Relaxed crystal structures

Cs2LiI3 (Cmcm), relaxed in r2SCAN+rVV10:
{"group": "Cmcm", "cell": {"a": 4.705, "b": 25.844, "c": 8.587}, "sites": [["Cs", "4c", 0, 0.0049, 0.25], ["Cs", "4c", 0, 0.8248, 0.25], ["Li", "4c", 0, 0.6504, 0.25], ["I", "4c", 0, 0.2083, 0.25], ["I", "8f", 0, 0.4133, 0.0063]]}

Zr2I3Br (P21/m), relaxed in r2SCAN+rVV10:
{"group": "P2_1/m", "cell": {"a": 6.792, "b": 3.687, "c": 14.815, "beta": 98.4}, "sites": [["Zr", "2e", 0.1853, 0.25, 0.0037], ["Zr", "2e", 0.3117, 0.75, 0.503], ["I", "2e", 0.6172, 0.25, 0.1131], ["Br", "2e", 0.1246, 0.75, 0.1376], ["I", "2e", 0.5322, 0.75, 0.3496], ["I", "2e", 0.0404, 0.25, 0.3855]]}

Hf2I3Br (P21/m), relaxed in r2SCAN+rVV10:
{"group": "P2_1/m", "cell": {"a": 6.702, "b": 3.628, "c": 14.9, "beta": 97.89}, "sites": [["Hf", "2e", 0.182, 0.25, 0.0039], ["Hf", "2e", 0.3162, 0.75, 0.5034], ["I", "2e", 0.6141, 0.25, 0.1111], ["Br", "2e", 0.1234, 0.75, 0.1386], ["I", "2e", 0.5335, 0.75, 0.3487], ["I", "2e", 0.0418, 0.25, 0.3882]]}

Zr2I3Br (Cm), relaxed in r2SCAN+rVV10:
{"group": "Cm", "cell": {"a": 16.217, "b": 3.69, "c": 6.792, "beta": 114.96}, "sites": [["Zr", "2a", 0.0034, 0, 0.1904], ["Zr", "2a", 0.4968, 0, 0.8107], ["Br", "2a", 0.6368, 0, 0.2192], ["I", "2a", 0.1146, 0, 0.6962], ["I", "2a", 0.8498, 0, 0.7688], ["I", "2a", 0.3881, 0, 0.3096]]}

Zr2I3Br (Cm), relaxed in r2SCAN+rVV10:
{"group": "Cm", "cell": {"a": 14.902, "b": 3.688, "c": 6.787, "beta": 99.08}, "sites": [["Zr", "2a", 0.0034, 0, 0.188], ["Zr", "2a", 0.4978, 0, 0.8126], ["Br", "2a", 0.6369, 0, 0.1323], ["I", "2a", 0.1153, 0, 0.618], ["I", "2a", 0.8506, 0, 0.8667], ["I", "2a", 0.3882, 0, 0.3835]]}

Zr2I3Cl (P21/m), relaxed in r2SCAN+rVV10:
{"group": "P2_1/m", "cell": {"a": 6.746, "b": 3.66, "c": 14.699, "beta": 100}, "sites": [["Zr", "2e", 0.1834, 0.25, 0.0038], ["Zr", "2e", 0.3111, 0.75, 0.5032], ["I", "2e", 0.626, 0.25, 0.1151], ["Cl", "2e", 0.1302, 0.75, 0.1288], ["I", "2e", 0.5209, 0.75, 0.3472], ["I", "2e", 0.0324, 0.25, 0.3831]]}

Zr2I3Br (Cm), relaxed in r2SCANh:
{"group": "Cm", "cell": {"a": 16.862, "b": 3.704, "c": 6.83, "beta": 113.95}, "sites": [["Zr", "2a", 0.0032, 0, 0.19], ["Zr", "2a", 0.4976, 0, 0.8153], ["Br", "2a", 0.6305, 0, 0.2169], ["I", "2a", 0.1096, 0, 0.6936], ["I", "2a", 0.8566, 0, 0.7768], ["I", "2a", 0.3949, 0, 0.3182]]}
